Relaxed structures: MgV2O6

In MgV2O6, one Mg atom in 4 was replaced by Cu or In. All runs used one cell of 36 atoms, in which the atoms and the lattice relaxed.

MgV2O6 (C2/c), relaxed in r2SCAN+D3(BJ):
{"group": "C2/c", "cell": {"a": 9.967, "b": 8.904, "c": 5.766, "beta": 110.96}, "sites": [["Mg", "4e", 0, 0.0848, 0.75], ["O", "8f", 0.1162, 0.08, 0.1392], ["O", "8f", 0.1381, 0.4917, 0.4465], ["O", "8f", 0.1486, 0.2349, 0.7247], ["V", "8f", 0.2038, 0.4093, 0.7441]]}

Cu substituting for Mg in MgV2O6 (C2/c), 1 in 4, spin-polarized, relaxed in r2SCAN:
{"group": "C2", "cell": {"a": 12.427, "b": 8.883, "c": 9.903, "beta": 118.46}, "sites": [["Cu", "2b", 0, 0.7082, 0.5], ["Mg", "2a", 0, 0.2118, 0], ["Mg", "4c", 0.2482, 0.0412, 0.2506], ["O", "4c", 0.0097, 0.3649, 0.1623], ["O", "4c", 0.0123, 0.8534, 0.6539], ["O", "4c", 0.0528, 0.0425, 0.1741], ["O", "4c", 0.0539, 0.5509, 0.6623], ["O", "4c", 0.0953, 0.1289, 0.4626], ["O", "4c", 0.1001, 0.6386, 0.9566], ["O", "4c", 0.1487, 0.6181, 0.2924], ["O", "4c", 0.1523, 0.111, 0.7887], ["O", "4c", 0.1906, 0.2027, 0.0752], ["O", "4c", 0.2112, 0.7098, 0.5891], ["O", "4c", 0.2331, 0.3909, 0.5872], ["O", "4c", 0.2436, 0.8889, 0.094], ["V", "4c", 0.002, 0.5391, 0.2111], ["V", "4c", 0.0045, 0.0296, 0.7032], ["V", "4c", 0.2418, 0.2156, 0.5415], ["V", "4c", 0.2494, 0.714, 0.0449]]}

Cu substituting for Mg in MgV2O6 (C2/c), 1 in 4, spin-polarized, relaxed in PBEsol:
{"group": "C2", "cell": {"a": 12.451, "b": 8.894, "c": 9.905, "beta": 118.52}, "sites": [["Cu", "2b", 0, 0.7091, 0.5], ["Mg", "2a", 0, 0.2122, 0], ["Mg", "4c", 0.2484, 0.0411, 0.251], ["O", "4c", 0.0078, 0.3666, 0.1608], ["O", "4c", 0.0108, 0.8533, 0.6517], ["O", "4c", 0.053, 0.0426, 0.1744], ["O", "4c", 0.0533, 0.5521, 0.6605], ["O", "4c", 0.095, 0.1301, 0.4623], ["O", "4c", 0.1004, 0.6413, 0.9556], ["O", "4c", 0.1485, 0.6165, 0.2927], ["O", "4c", 0.1523, 0.1086, 0.7892], ["O", "4c", 0.1899, 0.202, 0.075], ["O", "4c", 0.211, 0.7093, 0.5889], ["O", "4c", 0.2343, 0.3899, 0.5883], ["O", "4c", 0.2463, 0.8879, 0.0965], ["V", "4c", 0.0013, 0.5406, 0.2112], ["V", "4c", 0.0041, 0.0295, 0.7026], ["V", "4c", 0.2421, 0.2146, 0.5419], ["V", "4c", 0.2496, 0.2133, 0.9545]]}

Cu substituting for Mg in MgV2O6 (C2/c), 1 in 4, spin-polarized, relaxed in r2SCAN+D3(BJ):
{"group": "C2", "cell": {"a": 12.358, "b": 8.82, "c": 9.87, "beta": 118.4}, "sites": [["Cu", "2b", 0, 0.7065, 0.5], ["Mg", "2a", 0, 0.2104, 0], ["Mg", "4c", 0.2482, 0.0423, 0.2505], ["O", "4c", 0.011, 0.3626, 0.1634], ["O", "4c", 0.0133, 0.8515, 0.655], ["O", "4c", 0.0524, 0.0407, 0.1728], ["O", "4c", 0.0537, 0.5487, 0.6617], ["O", "4c", 0.0942, 0.1291, 0.4619], ["O", "4c", 0.0987, 0.6384, 0.9563], ["O", "4c", 0.15, 0.6182, 0.2931], ["O", "4c", 0.1535, 0.1109, 0.7891], ["O", "4c", 0.1912, 0.2044, 0.0762], ["O", "4c", 0.2113, 0.7121, 0.5903], ["O", "4c", 0.232, 0.3933, 0.5857], ["O", "4c", 0.2424, 0.8908, 0.0927], ["V", "4c", 0.0029, 0.5381, 0.2118], ["V", "4c", 0.0053, 0.0288, 0.7042], ["V", "4c", 0.2411, 0.2168, 0.5404], ["V", "4c", 0.2485, 0.7147, 0.0441]]}

In substituting for Mg in MgV2O6 (C2/c), 1 in 4, spin-polarized, relaxed in r2SCAN:
{"group": "C2", "cell": {"a": 12.381, "b": 9.075, "c": 10.067, "beta": 118.78}, "sites": [["In", "2b", 0, 0.7114, 0.5], ["Mg", "2a", 0, 0.212, 0], ["Mg", "4c", 0.2468, 0.0366, 0.2456], ["O", "4c", 0.0114, 0.362, 0.1576], ["O", "4c", 0.0159, 0.8636, 0.6684], ["O", "4c", 0.0559, 0.0516, 0.1733], ["O", "4c", 0.0596, 0.5454, 0.6778], ["O", "4c", 0.0993, 0.1297, 0.4606], ["O", "4c", 0.1015, 0.6306, 0.9654], ["O", "4c", 0.1464, 0.6166, 0.2889], ["O", "4c", 0.1488, 0.1246, 0.7866], ["O", "4c", 0.1941, 0.2015, 0.076], ["O", "4c", 0.197, 0.6997, 0.5789], ["O", "4c", 0.2356, 0.8884, 0.085], ["O", "4c", 0.2369, 0.3843, 0.595], ["V", "4c", 0.0004, 0.5337, 0.2002], ["V", "4c", 0.0028, 0.0397, 0.7074], ["V", "4c", 0.2471, 0.2141, 0.5471], ["V", "4c", 0.2478, 0.7162, 0.044]]}

In substituting for Mg in MgV2O6 (C2/c), 1 in 4, spin-polarized, relaxed in PBEsol:
{"group": "C2", "cell": {"a": 12.403, "b": 9.094, "c": 10.081, "beta": 118.8}, "sites": [["In", "2b", 0, 0.7121, 0.5], ["Mg", "2a", 0, 0.2128, 0], ["Mg", "4c", 0.2468, 0.0362, 0.2456], ["O", "4c", 0.0098, 0.3639, 0.1559], ["O", "4c", 0.0149, 0.8641, 0.6679], ["O", "4c", 0.0565, 0.0528, 0.1735], ["O", "4c", 0.0602, 0.546, 0.6781], ["O", "4c", 0.1006, 0.1296, 0.4615], ["O", "4c", 0.1019, 0.6323, 0.9649], ["O", "4c", 0.1463, 0.6156, 0.2881], ["O", "4c", 0.1481, 0.1235, 0.787], ["O", "4c", 0.1935, 0.2015, 0.0759], ["O", "4c", 0.1967, 0.6989, 0.578], ["O", "4c", 0.2374, 0.8876, 0.087], ["O", "4c", 0.2391, 0.3826, 0.5966], ["V", "4c", 0.0007, 0.5351, 0.8003], ["V", "4c", 0.002, 0.0398, 0.7071], ["V", "4c", 0.2478, 0.2123, 0.5483], ["V", "4c", 0.2489, 0.7156, 0.0446]]}

In substituting for Mg in MgV2O6 (C2/c), 1 in 4, spin-polarized, relaxed in r2SCAN+D3(BJ):
{"group": "C2", "cell": {"a": 12.316, "b": 9.014, "c": 10.026, "beta": 118.71}, "sites": [["In", "2b", 0, 0.7108, 0.5], ["Mg", "2a", 0, 0.2109, 0], ["Mg", "4c", 0.2466, 0.0375, 0.2454], ["O", "4c", 0.0122, 0.3599, 0.1584], ["O", "4c", 0.0181, 0.8616, 0.6709], ["O", "4c", 0.0553, 0.05, 0.1721], ["O", "4c", 0.0592, 0.5434, 0.6769], ["O", "4c", 0.0979, 0.1288, 0.4602], ["O", "4c", 0.1003, 0.6307, 0.9651], ["O", "4c", 0.1477, 0.6159, 0.2895], ["O", "4c", 0.1502, 0.1259, 0.7871], ["O", "4c", 0.1948, 0.2035, 0.0775], ["O", "4c", 0.1978, 0.7013, 0.58], ["O", "4c", 0.2339, 0.8911, 0.0829], ["O", "4c", 0.2357, 0.3858, 0.5943], ["V", "4c", 0.0012, 0.5328, 0.2009], ["V", "4c", 0.0043, 0.0391, 0.7087], ["V", "4c", 0.2459, 0.2145, 0.5463], ["V", "4c", 0.2467, 0.7176, 0.0427]]}
